Relaxed structures from a DFT study of interstitial Mg in HfZrO4 (P21)

They can include metastable forms and reference structures, such as a clean host or a free molecule. Learned potentials proposed many of the starting structures, and made any amorphous part.

A periodic cell (Hf16MgO64Zr16, charge +2), relaxed in r2SCAN:
97
Lattice="-0.0046 0 10.5321 10.0993 0 5.2652 -0.0023 10.1551 5.266" pbc="T T T"
O 2.276 0.888 1.749
Zr 1.211 2.598 2.451
Zr 3.883 0.054 2.749
O 2.866 3.273 3.415
O 0.212 1.298 3.818
O 5.229 1.291 3.83
O 0.227 6.353 3.85
O 0.174 3.823 4.051
O 2.847 0.738 4.499
O 2.826 5.896 4.676
Hf 3.842 2.487 5.154
Hf 1.179 0 5.402
Hf 1.131 5.093 5.453
O 2.211 3.333 5.976
O 7.305 3.28 5.991
O 2.216 8.397 5.978
O 4.898 1.234 6.416
O 9.921 1.29 6.46
O 4.845 6.35 6.469
O 4.952 3.781 6.827
O 2.192 0.739 7.109
O 7.25 0.703 7.129
O 2.121 5.778 7.215
O 7.234 5.829 7.209
Zr 1.166 2.545 7.696
Zr 6.315 2.462 7.71
Zr 1.208 7.619 7.726
Zr 6.231 7.637 7.731
Zr 8.955 0.014 8.042
Zr 3.85 5.055 8.028
Zr 8.936 5.117 8.07
O 2.861 3.163 8.565
O 7.955 8.341 8.593
O 2.893 8.399 8.577
O 7.847 3.362 8.678
O 0.194 1.27 9.106
O 5.188 1.301 9.064
O 0.141 6.38 9.121
O 5.201 6.367 9.085
O 0.171 3.819 9.307
O 0.194 8.904 9.303
O 5.276 8.927 9.268
O 2.811 0.559 9.708
O 4.904 3.944 9.691
O 7.888 0.804 9.754
O 2.727 5.919 9.775
O 7.952 5.866 9.824
Hf 3.725 2.241 10.302
Hf 8.955 7.649 10.336
Hf 3.91 7.711 10.293
Hf 8.939 2.553 10.351
Hf 0.982 5.135 10.649
Hf 6.265 10.154 10.641
Hf 6.266 0.02 10.673
Hf 6.372 5.063 10.714
Mg 3.645 4.867 11.055
O 7.262 3.291 11.246
O 2.273 3.405 11.153
O 2.237 8.385 11.223
O 7.276 8.369 11.212
O 4.909 1.298 11.69
O 9.91 1.271 11.685
O 4.844 6.348 11.651
O 9.893 6.374 11.729
O 9.893 3.823 11.916
O 4.897 8.875 11.86
O 9.939 8.903 11.911
O 4.931 3.919 12.217
O 7.242 0.733 12.414
O 2.249 5.7 12.4
O 7.21 5.824 12.457
Zr 6.24 2.557 13.034
Zr 1.235 7.612 12.977
Zr 6.246 7.642 12.973
Zr 3.874 10.109 13.22
Zr 8.932 -0.001 13.28
Zr 8.901 5.103 13.323
Zr 3.893 5.11 13.665
O 2.964 8.244 13.827
O 7.914 3.295 13.895
O 7.936 8.348 13.863
O 5.305 6.39 14.469
O 5.271 8.932 14.55
O 0.229 8.883 14.553
O 5.192 3.815 14.799
O 7.914 0.763 15.049
O 7.927 5.821 15.123
Hf 8.925 2.529 15.601
Hf 8.907 7.657 15.613
Hf 3.915 7.695 15.658
Hf 6.275 5.087 16.039
Hf 1.117 10.133 15.951
O 7.255 8.397 16.487
O 9.892 6.39 17.018
O 9.931 3.832 17.183
O 4.876 8.918 17.166
O 9.953 8.891 17.172

A periodic cell (Hf16MgO64Zr16), relaxed in r2SCAN:
97
Lattice="-0.0046 0 10.5321 10.0993 0 5.2652 -0.0023 10.1551 5.266" pbc="T T T"
O 2.182 0.864 1.96
Zr 0.878 2.587 2.524
O 2.609 3.487 3.372
O 0.138 1.261 3.901
O 0.184 6.34 3.853
O 5.51 1.136 4.019
O 0.061 3.83 4.098
O 2.864 0.681 4.614
O 8.005 0.671 4.609
O 2.84 5.912 4.575
Hf 3.877 2.451 4.969
Hf 1.198 5.039 5.407
O 2.182 3.249 5.924
O 7.229 3.261 5.918
O 2.241 8.458 6.002
O 4.839 1.262 6.475
O 9.867 1.291 6.498
O 4.85 6.377 6.455
O 4.866 3.832 6.615
O 2.126 0.695 7.19
O 7.214 0.695 7.2
O 2.157 5.8 7.153
O 7.172 5.769 7.177
Zr 1.146 2.54 7.681
Zr 6.233 2.562 7.652
Zr 1.191 7.624 7.733
Zr 6.25 7.624 7.742
Zr 3.891 5.13 7.986
Zr 8.863 5.124 8.078
Zr 3.966 10.149 8.175
O 2.883 3.283 8.506
O 7.942 3.211 8.575
O 2.879 8.292 8.64
O 7.979 8.29 8.607
O 0.205 1.283 9.136
O 5.234 1.278 9.06
O 0.194 6.34 9.133
O 5.229 6.335 9.127
O 5.285 3.834 9.232
O 0.21 3.807 9.305
O 0.196 8.879 9.339
O 5.27 8.818 9.365
O 2.851 0.749 9.762
O 7.879 0.726 9.834
O 2.863 5.77 9.809
O 7.87 5.816 9.835
Hf 3.902 2.553 10.055
Hf 8.836 2.533 10.399
Hf 3.858 7.586 10.357
Hf 8.972 7.62 10.366
Hf 1.201 0.061 10.737
Hf 1.181 5.07 10.685
Hf 6.201 5.072 10.713
Hf 1.16 10.142 10.714
Hf 6.267 10.114 10.746
O 2.202 3.204 11.205
O 7.166 3.271 11.228
O 2.208 8.363 11.248
O 7.297 8.309 11.262
O 4.822 1.286 11.642
O 9.876 1.273 11.741
O 9.915 6.341 11.719
O 4.854 6.352 11.753
O 4.728 3.811 11.895
O 9.885 3.805 11.924
O 4.894 8.862 11.934
O 9.942 8.903 11.94
O 2.161 5.828 12.404
O 7.209 0.681 12.459
O 7.189 5.759 12.459
Mg 3.446 2.438 12.575
Zr 6.164 2.489 13.044
Zr 1.177 7.635 13.005
Zr 6.256 7.614 13.002
Zr 8.912 5.076 13.336
Zr 3.859 10.138 13.266
Zr 8.895 10.128 13.344
Zr 8.922 0.001 13.351
Zr 3.845 5.23 13.371
O 7.927 3.248 13.879
O 2.919 8.298 13.86
O 7.954 8.308 13.883
O 5.251 6.391 14.427
O 5.184 3.849 14.547
O 0.238 8.9 14.617
O 5.251 8.918 14.59
O 7.901 5.81 15.099
Hf 8.905 2.534 15.576
Hf 8.934 7.603 15.641
Hf 3.885 7.689 15.652
Hf 6.195 5.077 15.937
Hf 6.218 10.15 15.974
O 7.258 8.344 16.497
O 9.901 6.354 17.004
O 9.845 3.853 17.155
O 4.903 8.898 17.213
O 9.919 8.887 17.205

A periodic cell (Hf16MgO64Zr16, charge +1, atomic moments summing to 0.7 μB), relaxed in r2SCAN:
97
Lattice="-0.0046 0 10.5321 10.0993 0 5.2652 -0.0023 10.1551 5.266" pbc="T T T"
O 2.178 0.849 1.958
Zr 0.898 2.576 2.525
O 2.684 3.395 3.386
O 5.377 1.201 3.935
O 0.131 1.26 3.894
O 0.181 6.348 3.868
O 0.1 3.831 4.088
O 2.852 0.717 4.605
O 7.947 0.717 4.571
O 2.843 5.883 4.578
Hf 3.853 2.494 5.078
Hf 1.179 5.068 5.425
O 2.172 3.272 5.947
O 7.226 3.259 5.913
O 2.248 8.459 6.01
O 4.841 1.262 6.458
O 9.867 1.29 6.491
O 4.852 6.361 6.459
O 4.852 3.815 6.622
O 2.134 0.71 7.186
O 7.204 0.694 7.18
O 2.153 5.812 7.162
O 7.177 5.764 7.173
Zr 1.132 2.544 7.695
Zr 6.253 2.554 7.662
Zr 1.175 7.631 7.735
Zr 6.255 7.615 7.74
Zr 3.885 5.14 8.001
Zr 8.876 5.127 8.076
Zr 3.911 10.08 8.142
O 2.876 3.288 8.508
O 7.958 3.216 8.571
O 7.972 8.305 8.607
O 2.875 8.276 8.65
O 0.188 1.283 9.139
O 5.226 1.271 9.052
O 0.202 6.346 9.143
O 5.233 6.341 9.134
O 5.288 3.831 9.239
O 0.211 3.811 9.312
O 0.194 8.885 9.337
O 5.259 8.838 9.359
O 2.844 0.747 9.758
O 7.868 0.734 9.826
O 2.873 5.765 9.824
O 7.872 5.82 9.83
Hf 3.898 2.544 10.037
Hf 8.861 2.532 10.385
Hf 3.866 7.583 10.374
Hf 8.953 7.631 10.367
Hf 1.195 0.051 10.728
Hf 1.188 5.07 10.693
Hf 6.206 5.077 10.709
Hf 1.166 10.145 10.711
Hf 6.241 10.142 10.705
O 2.224 3.2 11.216
O 7.187 3.271 11.22
O 7.281 8.339 11.248
O 2.212 8.366 11.255
O 4.825 1.291 11.659
O 9.879 1.276 11.739
O 9.907 6.357 11.733
O 4.852 6.341 11.757
O 4.771 3.785 11.942
O 9.881 3.816 11.924
O 4.889 8.864 11.927
O 9.935 8.907 11.934
O 7.212 0.704 12.45
O 2.159 5.806 12.426
Mg 3.468 2.401 12.545
O 7.195 5.763 12.454
Zr 6.269 2.514 13.025
Zr 1.175 7.628 13.007
Zr 6.253 7.622 12.995
Zr 8.925 5.106 13.337
Zr 3.851 10.12 13.266
Zr 8.878 10.126 13.338
Zr 3.854 5.208 13.376
O 7.952 3.256 13.865
O 2.914 8.289 13.868
O 7.955 8.299 13.879
O 5.255 6.373 14.423
O 5.174 3.809 14.556
O 0.227 8.906 14.615
O 5.247 8.906 14.592
O 7.905 5.804 15.1
Hf 8.918 2.54 15.595
Hf 8.936 7.608 15.645
Hf 3.884 7.668 15.651
Hf 6.201 5.072 15.937
Hf 6.212 10.146 15.971
O 7.262 8.355 16.5
O 9.905 6.352 17.009
O 9.858 3.846 17.159
O 4.905 8.882 17.208
O 9.922 8.888 17.206
Zr 8.925 10.153 18.609

A periodic cell (Hf16MgO64Zr16, charge +2), relaxed in r2SCAN:
97
Lattice="-0.0046 0 10.5321 10.0993 0 5.2652 -0.0023 10.1551 5.266" pbc="T T T"
O 2.295 0.831 1.859
Zr 1.142 2.642 2.384
Zr 4.062 0.053 2.735
O 2.851 3.258 3.328
O 0.141 1.272 3.731
O 0.104 6.291 3.82
O 5.23 1.3 3.879
O 0.162 3.79 3.993
O 2.727 0.667 4.532
O 7.865 0.78 4.571
Hf 3.804 2.522 5.074
Hf 1.132 5.042 5.345
Hf 6.202 0.028 5.436
O 2.126 3.229 5.917
O 7.231 3.296 5.942
O 2.238 8.294 5.958
O 4.804 1.266 6.445
O 9.934 1.284 6.4
O 4.822 6.336 6.433
O 4.816 3.798 6.619
O 2.177 5.628 7.072
O 7.163 5.784 7.141
O 0.19 9.048 7.074
O 7.152 0.771 7.16
O 2.203 0.803 7.294
Zr 1.133 2.612 7.745
Zr 6.194 2.576 7.696
Zr 1.316 7.335 7.744
Zr 6.225 7.596 7.704
Zr 3.897 5.05 8.039
Zr 8.854 5.058 7.995
Zr 3.914 0.015 8.085
Mg 1.391 9.981 8.447
O 7.905 3.243 8.587
O 2.863 3.282 8.614
O 7.875 8.313 8.632
O 2.805 8.498 8.566
O 0.184 1.255 9.111
O 5.246 1.287 9.12
O 0.093 6.344 9.098
O 5.183 6.359 9.116
O 0.171 3.827 9.29
O 5.207 3.819 9.301
O 5.231 8.902 9.317
O 2.691 6.025 9.644
O 0.175 8.944 9.61
O 7.895 0.747 9.824
O 7.823 5.803 9.765
O 2.881 0.731 9.851
Hf 3.839 2.527 10.349
Hf 8.914 2.53 10.324
Hf 8.815 7.514 10.325
Hf 3.849 7.663 10.344
Hf 1.133 5.119 10.646
Hf 6.239 0.01 10.689
Hf 6.165 5.069 10.674
Hf 1.17 10.123 11.059
O 7.245 3.291 11.208
O 2.19 3.356 11.184
O 2.248 8.365 11.348
O 7.372 8.488 11.319
O 4.893 1.295 11.709
O 4.802 6.361 11.683
O 9.93 6.399 11.689
O 9.849 1.287 11.772
O 4.857 3.812 11.904
O 9.871 3.845 11.877
O 4.906 8.887 11.926
O 2.138 5.761 12.385
O 7.197 5.837 12.371
O 7.179 0.707 12.471
Zr 6.243 2.574 12.973
Zr 6.212 7.615 12.998
Zr 1.218 7.533 13.1
Zr 3.842 5.065 13.297
Zr 8.852 5.087 13.296
Zr 8.752 10.131 13.312
Zr 8.86 0.001 13.4
O 7.923 3.276 13.859
O 7.927 8.321 13.895
O 2.869 8.388 13.902
O 5.197 6.336 14.345
O 5.192 3.804 14.567
O 5.265 8.886 14.59
O 0.094 8.84 14.788
O 2.766 5.871 14.997
O 7.836 5.843 15.051
Hf 8.917 2.54 15.614
Hf 3.868 7.613 15.598
Hf 8.905 7.618 15.657
Hf 6.185 5.064 15.91
Hf 1.192 10.116 15.95
O 7.28 8.397 16.527
O 9.888 6.358 16.972
O 9.87 3.841 17.124
O 4.891 8.886 17.182
O 9.981 8.871 17.437

A periodic cell (Hf16MgO64Zr16), relaxed in r2SCAN:
97
Lattice="-0.0046 0 10.5321 10.0993 0 5.2652 -0.0023 10.1551 5.266" pbc="T T T"
O 2.056 0.699 1.907
Zr 1.161 2.55 2.447
O 2.853 3.254 3.332
O 5.08 1.28 3.825
O 0.191 6.276 3.821
O 0.22 1.295 3.954
O 0.188 3.798 4.059
O 7.605 0.997 4.525
O 2.83 0.716 4.573
O 2.873 5.797 4.555
Hf 3.815 2.576 5.074
Hf 5.916 0.057 5.365
Hf 1.18 5.082 5.414
Hf 1.168 0.015 5.499
O 2.167 3.279 5.973
O 7.259 3.328 6.009
O 2.216 8.359 5.96
O 4.852 6.348 6.447
O 4.775 1.319 6.49
O 9.749 1.269 6.487
O 4.868 3.815 6.66
O 7.195 0.616 7.174
O 2.133 0.691 7.226
O 2.158 5.787 7.176
O 7.199 5.783 7.17
Zr 6.236 2.539 7.735
Zr 1.167 7.63 7.706
Zr 6.213 7.608 7.703
Zr 1.15 2.544 7.753
Zr 3.863 5.072 8.039
Zr 3.77 10.15 8.006
Zr 8.889 5.053 8.052
Zr 8.938 0.029 8.354
O 7.965 8.212 8.533
O 2.895 3.236 8.598
O 7.955 3.186 8.618
O 2.869 8.302 8.589
O 5.243 1.266 9.142
O 5.23 6.337 9.114
O 0.189 6.383 9.122
O 0.142 1.308 9.188
O 5.257 3.805 9.322
O 0.211 3.858 9.293
O 5.191 8.885 9.277
O 0.202 8.9 9.359
O 2.834 0.74 9.827
O 2.857 5.8 9.815
O 7.896 5.768 9.805
O 7.885 0.769 9.912
Hf 8.993 7.59 10.23
Hf 3.853 7.586 10.334
Hf 3.877 2.541 10.351
Hf 8.95 2.586 10.432
Hf 1.192 5.077 10.693
Hf 6.222 5.073 10.704
Mg 8.479 10.061 11.072
O 2.187 3.258 11.219
O 2.205 8.349 11.207
O 7.251 8.456 11.151
O 7.246 3.289 11.262
O 4.808 1.265 11.731
O 4.863 6.364 11.72
O 9.929 6.373 11.701
O 9.907 1.304 11.774
O 4.88 3.798 11.943
O 9.906 3.843 11.932
O 4.822 8.912 11.88
O 9.872 8.919 11.964
O 2.189 5.745 12.425
O 7.233 5.881 12.411
O 7.168 0.671 12.487
Zr 1.212 7.591 12.941
Zr 6.252 7.686 12.95
Zr 6.27 2.486 13.034
Zr 3.901 5.088 13.315
Zr 8.919 5.16 13.3
Zr 3.841 10.153 13.37
O 2.983 8.272 13.822
O 7.929 3.358 13.866
O 7.95 8.331 13.914
O 5.268 6.357 14.368
O 0.469 8.732 14.472
O 5.231 3.8 14.605
O 5.266 8.898 14.575
O 7.92 5.8 15.102
Hf 8.908 2.685 15.585
Hf 3.878 7.611 15.595
Hf 8.922 7.6 15.67
Hf 1.126 10.114 15.905
Hf 6.213 5.088 15.951
Hf 6.18 10.148 16.009
O 7.218 8.341 16.479
O 9.914 6.323 16.989
O 9.916 3.809 17.167
O 4.836 8.887 17.172
O 9.9 8.874 17.164
Zr 8.91 10.047 18.724

A periodic cell (Hf16MgO64Zr16), relaxed in r2SCAN:
97
Lattice="-0.0046 0 10.5321 10.0993 0 5.2652 -0.0023 10.1551 5.266" pbc="T T T"
O 2.156 0.737 1.966
Zr 1.15 2.596 2.484
Zr 3.927 0.036 2.794
O 2.879 3.278 3.349
O 0.183 1.272 3.841
O 5.271 1.31 3.864
O 0.202 6.321 3.914
O 0.188 3.796 4.088
O 7.882 0.661 4.464
O 2.814 5.873 4.535
O 2.891 0.79 4.554
Hf 3.89 2.58 5.096
Hf 1.224 0.033 5.301
Hf 6.2 0.024 5.437
Hf 1.158 5.099 5.431
O 7.24 3.237 5.937
O 2.224 3.342 5.969
O 2.163 8.332 5.981
O 4.844 1.307 6.474
O 9.844 1.274 6.507
O 4.817 6.38 6.459
O 4.864 3.832 6.665
O 2.222 0.743 7.182
O 7.176 0.706 7.172
O 7.139 5.702 7.203
O 2.136 5.759 7.209
Zr 6.249 2.582 7.718
Zr 1.174 2.732 7.71
Zr 1.197 7.622 7.761
Zr 6.157 7.649 7.753
Mg 0.668 0.06 8.021
Zr 3.934 0.039 8.076
Zr 8.882 0.027 8.068
Zr 3.88 5.104 8.075
Zr 8.848 5.099 8.111
O 7.957 3.217 8.608
O 2.901 3.271 8.618
O 8.002 7.792 8.639
O 2.877 8.366 8.619
O 5.252 1.307 9.151
O 0.167 6.385 9.164
O 5.213 6.359 9.178
O 0.416 1.432 9.287
O 5.235 3.828 9.328
O 0.151 3.885 9.305
O 0.186 8.91 9.338
O 5.174 8.896 9.38
O 7.896 0.743 9.805
O 2.817 5.829 9.829
O 2.892 0.669 9.859
O 7.965 5.671 9.954
Hf 8.9 2.522 10.409
Hf 3.846 2.555 10.365
Hf 3.84 7.618 10.388
Hf 8.952 7.585 10.425
Hf 6.169 0.065 10.707
Hf 1.136 5.075 10.695
Hf 6.198 5.107 10.702
Hf 1.176 0.03 10.838
O 2.161 3.268 11.218
O 7.223 3.348 11.217
O 2.176 8.358 11.228
O 7.255 8.363 11.223
O 10.095 1.336 11.69
O 4.806 1.313 11.761
O 4.813 6.383 11.773
O 9.908 6.362 11.781
O 4.829 3.849 11.918
O 9.868 3.866 11.932
O 4.867 8.914 11.944
O 9.927 8.894 11.982
O 7.235 1.014 12.247
O 2.141 5.74 12.439
O 7.156 5.807 12.49
Zr 6.224 2.642 12.972
Zr 1.195 7.478 13.014
Zr 6.227 7.649 13.005
Zr 3.878 5.108 13.352
Zr 8.874 5.145 13.357
O 7.915 3.321 13.904
O 7.937 8.326 13.898
O 2.833 8.382 13.853
O 5.215 6.385 14.415
O 5.216 3.858 14.598
O 0.148 8.921 14.629
O 5.257 8.907 14.577
O 7.873 5.896 15.131
Hf 8.936 2.506 15.575
Hf 3.851 7.66 15.614
Hf 8.954 7.661 15.649
Hf 6.219 5.096 15.98
O 7.367 8.529 16.594
O 9.874 6.353 17.02
O 4.78 8.922 17.115
O 9.884 3.825 17.19
O 9.968 8.912 17.267
Zr 8.195 9.697 18.47

A periodic cell (Hf16MgO64Zr16, charge +2), relaxed in r2SCAN:
97
Lattice="-0.0046 0 10.5321 10.0993 0 5.2652 -0.0023 10.1551 5.266" pbc="T T T"
O 2.193 0.808 2.038
Zr 1.131 2.621 2.49
Zr 3.906 0.022 2.828
O 2.863 3.289 3.359
O 0.09 6.353 3.837
O 0.181 1.267 3.859
O 5.24 1.294 3.862
O 0.17 3.836 4.036
O 2.876 0.741 4.596
O 7.891 0.763 4.568
Hf 3.837 2.535 5.093
Hf 6.237 0.017 5.431
Hf 1.133 5.128 5.392
O 2.19 3.366 5.932
O 7.244 3.303 5.953
O 2.243 8.38 6.089
O 4.801 6.372 6.426
O 4.891 1.303 6.452
O 9.841 1.299 6.519
O 4.855 3.823 6.647
O 2.287 0.832 7.137
O 2.141 5.776 7.128
O 7.193 5.842 7.118
O 7.176 0.717 7.214
Zr 1.136 2.646 7.663
Zr 6.24 2.584 7.716
Zr 6.208 7.624 7.74
Zr 1.213 7.549 7.837
Zr 4.057 0.061 8.011
Zr 3.842 5.075 8.04
Zr 8.851 5.096 8.038
Zr 8.856 0.014 8.141
O 2.845 3.263 8.604
O 7.923 3.281 8.604
O 7.922 8.334 8.635
O 2.868 8.391 8.645
O 0.146 1.272 9.016
O 0.103 6.299 9.094
O 5.196 6.345 9.09
O 5.226 1.309 9.153
O 0.156 3.795 9.269
O 5.193 3.812 9.311
O 5.259 8.895 9.332
O 0.097 8.848 9.526
O 2.771 5.868 9.748
O 2.729 0.67 9.809
O 7.861 0.786 9.85
O 7.834 5.851 9.796
Hf 3.867 7.619 10.341
Hf 3.802 2.53 10.351
Hf 8.917 2.549 10.358
Hf 8.902 7.624 10.396
Hf 1.128 5.047 10.618
Hf 6.194 0.035 10.712
Hf 6.184 5.073 10.655
Hf 1.189 10.125 10.695
O 2.117 3.227 11.191
O 7.226 3.308 11.22
O 2.229 8.296 11.233
O 7.275 8.406 11.268
O 4.798 1.275 11.721
O 9.927 1.29 11.68
O 4.817 6.346 11.712
O 9.887 6.368 11.713
O 4.81 3.807 11.895
O 9.87 3.848 11.871
O 4.887 8.893 11.925
O 9.974 8.884 12.176
O 2.169 5.627 12.349
O 0.175 9.051 12.343
O 7.146 0.778 12.437
O 7.16 5.796 12.416
Zr 6.188 2.583 12.972
Zr 1.313 7.336 13.016
Zr 6.219 7.605 12.982
Zr 3.894 5.059 13.318
Zr 8.849 5.067 13.273
Mg 1.39 9.974 13.724
O 2.803 8.498 13.84
O 7.898 3.254 13.864
O 7.871 8.325 13.908
O 5.178 6.368 14.395
O 5.202 3.828 14.577
O 5.226 8.91 14.592
O 2.684 6.031 14.919
O 0.165 8.95 14.884
O 7.821 5.815 15.042
Hf 8.905 2.541 15.602
Hf 8.816 7.525 15.602
Hf 3.839 7.675 15.619
Hf 6.16 5.081 15.951
Hf 1.156 10.14 16.327
O 7.357 8.488 16.59
O 9.926 6.402 16.963
O 9.866 3.854 17.154
O 4.895 8.897 17.2
Zr 8.746 10.143 18.588

A periodic cell (Hf16MgO64Zr16, charge +1, atomic moments summing to 0.7 μB), relaxed in r2SCAN:
97
Lattice="-0.0046 0 10.5321 10.0993 0 5.2652 -0.0023 10.1551 5.266" pbc="T T T"
O 2.186 0.801 2.064
Zr 1.142 2.644 2.474
Zr 3.903 0.025 2.838
O 2.868 3.258 3.36
O 0.098 6.385 3.845
O 0.181 1.279 3.85
O 5.234 1.299 3.863
O 0.174 3.856 4.018
O 2.883 0.722 4.619
O 7.88 0.757 4.558
Hf 3.831 2.545 5.081
Hf 6.235 0.025 5.439
Hf 1.116 5.148 5.391
O 7.221 3.281 5.936
O 2.182 3.376 5.924
O 2.251 8.39 6.098
O 4.794 6.376 6.431
O 4.887 1.308 6.458
O 9.837 1.285 6.509
O 4.848 3.832 6.638
O 2.133 5.783 7.132
O 7.196 5.847 7.112
O 7.175 0.719 7.222
O 2.272 0.834 7.158
Zr 1.13 2.644 7.653
Zr 6.244 2.596 7.708
Zr 6.207 7.626 7.735
Zr 1.22 7.552 7.846
Zr 4.049 0.074 8.029
Zr 3.839 5.082 8.037
Zr 8.881 5.129 8.024
Zr 8.861 0.013 8.144
O 2.844 3.274 8.589
O 7.924 3.299 8.593
O 7.915 8.325 8.634
O 2.879 8.384 8.654
O 0.137 1.28 8.989
O 0.108 6.302 9.093
O 5.197 6.349 9.078
O 5.229 1.318 9.162
O 0.14 3.789 9.24
O 5.198 3.822 9.284
O 5.267 8.899 9.338
O 0.097 8.854 9.551
O 2.721 0.7 9.819
O 7.863 0.793 9.846
O 7.845 5.849 9.789
O 2.775 5.854 9.768
Hf 3.8 2.538 10.345
Hf 8.921 2.558 10.34
Hf 3.885 7.616 10.354
Hf 8.906 7.633 10.387
Hf 1.106 5.014 10.602
Hf 6.196 5.06 10.641
Hf 6.202 0.05 10.722
Hf 1.186 10.116 10.724
O 2.068 3.145 11.139
O 7.221 3.295 11.21
O 2.245 8.275 11.243
O 7.283 8.418 11.276
O 4.789 1.276 11.725
O 9.921 1.293 11.664
O 4.863 6.34 11.675
O 9.879 6.38 11.72
O 4.798 3.808 11.861
O 9.86 3.851 11.857
O 4.881 8.895 11.935
O 9.998 8.888 12.212
O 7.143 0.783 12.447
O 2.057 5.388 12.368
O 7.162 5.792 12.419
O 0.202 9.043 12.369
Zr 6.168 2.596 12.967
Zr 1.492 7.221 13.013
Zr 6.218 7.609 12.988
Zr 3.873 5.107 13.291
Zr 8.845 5.073 13.273
Mg 1.366 9.943 13.733
O 7.884 3.262 13.853
O 7.88 8.315 13.914
O 2.81 8.585 13.904
O 5.217 6.388 14.424
O 5.199 3.842 14.564
O 5.244 8.926 14.596
O 2.651 6.07 14.926
O 0.106 9.017 14.931
O 7.842 5.803 15.055
Hf 8.893 2.528 15.585
Hf 8.835 7.518 15.62
Hf 3.848 7.689 15.609
Hf 6.152 5.085 15.94
Hf 1.167 10.147 16.337
O 7.375 8.501 16.595
O 9.938 6.392 16.968
O 9.819 3.833 17.121
O 4.901 8.902 17.202
Zr 8.761 10.12 18.578
